Relaxed structures: Fm-3m Cs2GeF6(110) on Pnma YF3(010)

1 cell of Cs2GeF6(110) on 2 of YF3(010), with [1-10] along [100]; the film is strained by +1.9% and −1.8% in the plane and +0.2% along its normal. The learned potential PET-MAD placed the film on the substrate, for up to three pairs of terminations. DFT then relaxed up to 6 Å on each side of the interface, with the rest of the substrate held and the rest of the film rigid, and the same atoms of each slab alone.

The interface (12 Cs, 108 F, 6 Ge and 24 Y atoms), relaxed in r2SCAN+rVV10:
150
Lattice="0 6.3697 0 -8.6792 0 0 0 0 53.76" pbc="T T F"
F -4.939 1.006 7.298
F -0.599 1.006 7.298
F -5.91 4.191 7.298
F -1.571 4.191 7.298
F -6.954 0.131 8.522
F -2.614 0.131 8.522
F -8.231 3.318 8.522
F -3.891 3.318 8.522
Y -6.168 2.375 8.566
Y -1.828 2.375 8.566
Y -4.68 5.559 8.565
Y -0.341 5.559 8.565
F -4.889 1.052 9.882
F -0.55 1.052 9.882
F -5.959 4.237 9.884
F -1.619 4.237 9.884
F -7.028 2.14 10.717
F -2.689 2.14 10.717
F -8.159 5.327 10.717
F -3.819 5.327 10.717
Y -8.407 0.836 12.009
Y -4.067 0.836 12.009
F -4.709 3.051 12.018
F -0.369 3.051 12.018
Y -6.786 4.021 12.009
Y -2.446 4.021 12.009
F -6.138 6.234 12.018
F -1.799 6.234 12.018
F -7.02 2.127 13.297
F -2.68 2.127 13.297
F -8.169 5.311 13.297
F -3.829 5.311 13.297
F -4.85 1.058 14.16
F -0.511 1.058 14.16
F -5.999 4.243 14.16
F -1.659 4.243 14.16
F -6.879 0.134 15.437
F -2.539 0.134 15.437
Y -6.238 2.351 15.437
Y -1.898 2.351 15.437
F -8.31 3.319 15.437
F -3.97 3.319 15.437
Y -4.611 5.535 15.437
Y -0.272 5.535 15.437
F -4.85 1.058 16.715
F -0.511 1.058 16.715
F -5.999 4.243 16.715
F -1.659 4.243 16.715
F -7.02 2.127 17.577
F -2.68 2.127 17.577
F -8.169 5.311 17.577
F -3.829 5.311 17.577
Y -8.408 0.834 18.855
Y -4.068 0.834 18.855
F -4.709 3.051 18.855
F -0.369 3.051 18.855
Y -6.781 4.019 18.855
Y -2.441 4.019 18.855
F -6.14 6.236 18.855
F -1.801 6.236 18.855
F -7.02 2.127 20.132
F -2.68 2.127 20.132
F -8.169 5.311 20.132
F -3.829 5.311 20.132
F -4.85 1.058 20.995
F -0.511 1.058 20.995
F -5.999 4.243 20.995
F -1.659 4.243 20.995
F -6.883 0.136 22.272
F -2.539 0.143 22.27
Y -6.236 2.35 22.254
Y -1.883 2.365 22.291
F -8.31 3.325 22.266
F -3.96 3.323 22.274
Y -4.605 5.528 22.272
Y -0.285 5.54 22.288
F -4.831 1.062 23.525
F -6.002 4.241 23.544
F -0.536 1.041 23.585
F -1.633 4.227 23.598
F -7.054 2.113 24.355
F -2.671 2.141 24.444
F -8.155 5.33 24.423
F -3.743 5.314 24.403
Y -4.043 0.816 25.621
F -6.042 6.198 25.647
Y -8.366 0.837 25.737
F -0.374 3.045 25.724
F -4.757 3.127 25.663
Y -6.833 3.981 25.655
Y -2.485 3.984 25.832
F -1.733 6.22 25.845
F -6.888 2.075 26.868
F -2.967 2.1 27.012
F -7.931 5.422 26.993
F -3.857 5.407 27.003
F -1.35 4.141 27.943
F -0.607 1.634 28.167
F -7.7 3.433 29.048
Ge -0.741 3.068 29.299
Cs -7.03 0.06 29.516
Cs -2.784 6.315 29.529
F -2.466 2.8 29.695
F -0.746 4.465 30.472
F -0.34 1.938 30.67
F -4.929 1.306 31.406
F -4.951 5.112 31.405
Cs -7.127 3.234 32.606
Cs -2.746 3.198 32.643
F -6.74 0.041 32.677
Ge -4.934 0.026 32.685
F -3.132 0.007 32.676
F -4.919 1.3 33.96
F -4.947 5.12 33.958
F -0.605 1.937 34.515
F -0.58 4.486 34.515
Cs -7.118 0.031 35.804
Cs -2.751 0.021 35.804
F -7.472 3.236 35.803
F -2.395 3.187 35.801
Ge -0.594 3.211 35.803
F -0.607 1.935 37.089
F -0.58 4.485 37.092
F -4.919 1.301 37.647
F -4.945 5.122 37.647
F -6.735 0.002 38.932
Ge -4.934 0.026 38.935
F -3.133 0.051 38.935
Cs -7.091 3.206 38.935
Cs -2.778 3.216 38.936
F -4.919 1.3 40.224
F -4.947 5.12 40.221
F -0.605 1.937 40.778
F -0.58 4.486 40.778
Cs -7.11 0.025 42.062
Cs -2.76 0.029 42.064
F -7.47 3.198 42.074
F -2.396 3.225 42.07
Ge -0.593 3.212 42.062
F -0.602 1.942 43.352
F -0.59 4.478 43.355
F -4.941 1.303 43.898
F -4.937 5.12 43.896
F -6.746 0.025 45.162
Ge -4.939 0.027 45.214
F -3.131 0.027 45.16
Cs -7.016 3.214 45.182
Cs -2.859 3.212 45.184
F -4.939 1.351 46.419
F -4.938 5.069 46.416

The strained slab of Fm-3m Cs2GeF6(110) alone (12 Cs, 36 F and 6 Ge atoms), relaxed in r2SCAN+rVV10:
54
Lattice="0 6.3697 0 -8.6792 0 0 0 0 32" pbc="T T F"
F -0.605 1.884 6.963
F -0.601 4.516 6.962
Cs -7.213 0.017 8.209
Cs -2.67 0.014 8.207
F -7.477 3.197 8.232
F -2.407 3.202 8.234
Ge -0.603 3.2 8.171
F -0.603 1.924 9.489
F -0.6 4.477 9.489
F -4.932 1.289 10.02
F -4.947 5.115 10.018
F -6.74 0.03 11.302
Ge -4.937 0.017 11.308
F -3.134 0.004 11.297
Cs -7.098 3.201 11.306
Cs -2.776 3.201 11.308
F -4.921 1.29 12.591
F -4.948 5.11 12.588
F -0.607 1.927 13.146
F -0.581 4.476 13.146
Cs -7.12 0.021 14.435
Cs -2.753 0.011 14.434
F -7.474 3.225 14.434
F -2.397 3.177 14.431
Ge -0.596 3.201 14.434
F -0.609 1.925 15.72
F -0.581 4.475 15.723
F -4.921 1.291 16.277
F -4.947 5.112 16.277
Ge -4.935 0.016 17.565
F -3.134 0.041 17.566
Cs -7.092 3.196 17.566
Cs -2.78 3.206 17.566
F -6.736 6.362 17.563
F -4.921 1.29 18.854
F -4.948 5.11 18.852
F -0.607 1.927 19.409
F -0.581 4.476 19.409
Cs -7.112 0.015 20.692
Cs -2.762 0.019 20.695
F -7.471 3.187 20.705
F -2.397 3.215 20.701
Ge -0.595 3.202 20.692
F -0.604 1.932 21.983
F -0.591 4.468 21.986
F -4.942 1.292 22.528
F -4.939 5.11 22.527
F -6.747 0.015 23.793
Ge -4.94 0.017 23.845
F -3.133 0.017 23.791
Cs -7.018 3.204 23.812
Cs -2.86 3.202 23.815
F -4.94 1.341 25.049
F -4.94 5.059 25.047
